Relaxed point defects in FeNi2 (I41/amd)

Each is one defect in a periodic cell, named by the atoms that it adds and removes. Nearby atoms may have rearranged, and its site needn't be the most stable one. Unless it was free, the lattice is the bulk crystal's, which may come from another functional.

One Ni vacancy (Fe36Ni71, net moment 157.5 μB), relaxed in r2SCAN:
107
Lattice="10.5679 0 0 -5.284 -5.284 10.6178 0 -21.1358 21.2356" pbc="T T T"
Ni 3.497 -0.872 0.894
Ni 7.071 -0.872 0.894
Ni 0 -2.643 2.661
Ni 3.529 -2.636 2.655
Ni 7.039 -2.636 2.655
Fe 1.772 -2.645 4.406
Fe 5.284 -2.626 4.399
Fe 8.796 -2.645 4.406
Fe 0 -6.17 6.227
Fe 3.526 -6.173 6.212
Fe 7.042 -6.173 6.212
Ni -1.761 -4.403 6.209
Ni 1.761 -4.403 6.209
Ni 5.284 -4.403 6.2
Ni 0 -7.929 7.969
Ni 1.766 -6.168 7.963
Ni 5.284 -6.167 7.961
Ni 8.802 -6.168 7.963
Ni 0 -4.403 7.969
Ni 3.528 -4.403 7.957
Ni 7.039 -4.403 7.957
Ni 1.771 -7.922 9.725
Ni 5.284 -7.929 9.717
Ni 8.797 -7.922 9.725
Fe 0 -6.159 9.71
Fe 3.525 -6.159 9.702
Fe 7.043 -6.159 9.702
Fe 0 -11.462 11.525
Fe 3.517 -11.438 11.538
Fe 7.051 -11.438 11.538
Ni -1.763 -9.687 11.518
Ni 1.763 -9.687 11.518
Ni 5.284 -9.687 11.519
Fe -3.517 -7.937 11.538
Fe 0 -7.912 11.525
Fe 3.517 -7.937 11.538
Ni 5.284 -6.2 11.516
Ni 3.533 -13.192 13.271
Ni 7.035 -13.192 13.271
Ni -1.755 -11.455 13.273
Ni 1.755 -11.455 13.273
Ni 5.284 -11.448 13.279
Ni -3.519 -9.687 13.282
Ni 0 -9.687 13.274
Ni 3.519 -9.687 13.282
Ni 1.773 -13.242 15.028
Ni 5.284 -13.204 15.025
Ni 8.795 -13.242 15.028
Fe 0 -11.464 15.017
Fe 3.512 -11.446 15.023
Fe 7.056 -11.446 15.023
Ni -5.284 -9.687 15.041
Ni -1.757 -9.687 15.03
Ni 1.757 -9.687 15.03
Ni 0 -16.701 16.815
Ni 3.527 -16.71 16.816
Ni 7.041 -16.71 16.816
Fe -1.778 -14.971 16.847
Fe 1.778 -14.971 16.847
Fe 5.284 -14.971 16.84
Ni 0 -13.242 16.815
Ni 3.527 -13.233 16.816
Ni 7.041 -13.233 16.816
Ni 0 -18.492 18.579
Ni 3.518 -18.49 18.581
Ni 7.05 -18.49 18.581
Ni -1.761 -16.73 18.578
Ni 1.761 -16.73 18.578
Ni 5.284 -16.729 18.586
Ni -3.527 -14.971 18.589
Ni 0 -14.971 18.58
Ni 3.527 -14.971 18.589
Ni -1.761 -13.212 18.578
Ni 1.761 -13.212 18.578
Fe 1.759 -18.499 20.32
Fe 5.284 -18.5 20.327
Fe 8.809 -18.499 20.32
Ni 0 -16.729 20.335
Ni 3.513 -16.737 20.343
Ni 7.055 -16.737 20.343
Fe -1.759 -14.971 20.322
Fe 1.759 -14.971 20.322
Fe 5.284 -14.971 20.34
Ni 0 -20.255 20.363
Fe 5.284 -20.255 22.135
Ni -3.497 -18.502 22.129
Ni 0 -18.459 22.134
Ni 3.497 -18.502 22.129
Fe -1.668 -20.255 22.234
Fe 1.668 -20.255 22.234
Ni 1.751 -22.035 23.888
Ni 5.284 -22.003 23.882
Ni 8.817 -22.035 23.888
Ni -3.495 -20.255 23.874
Ni 3.495 -20.255 23.874
Ni 5.284 -18.507 23.882
Fe -1.682 -20.255 25.533
Fe 1.682 -20.255 25.533
Ni -3.511 -21.984 25.646
Ni 0 -22.023 25.643
Ni 3.511 -21.984 25.646
Fe 5.284 -20.255 25.597
Fe -3.526 -23.769 27.447
Fe 3.526 -23.769 27.447
Fe 0 -23.772 27.463
Ni -1.789 -25.539 30.963
Ni 1.789 -25.539 30.963
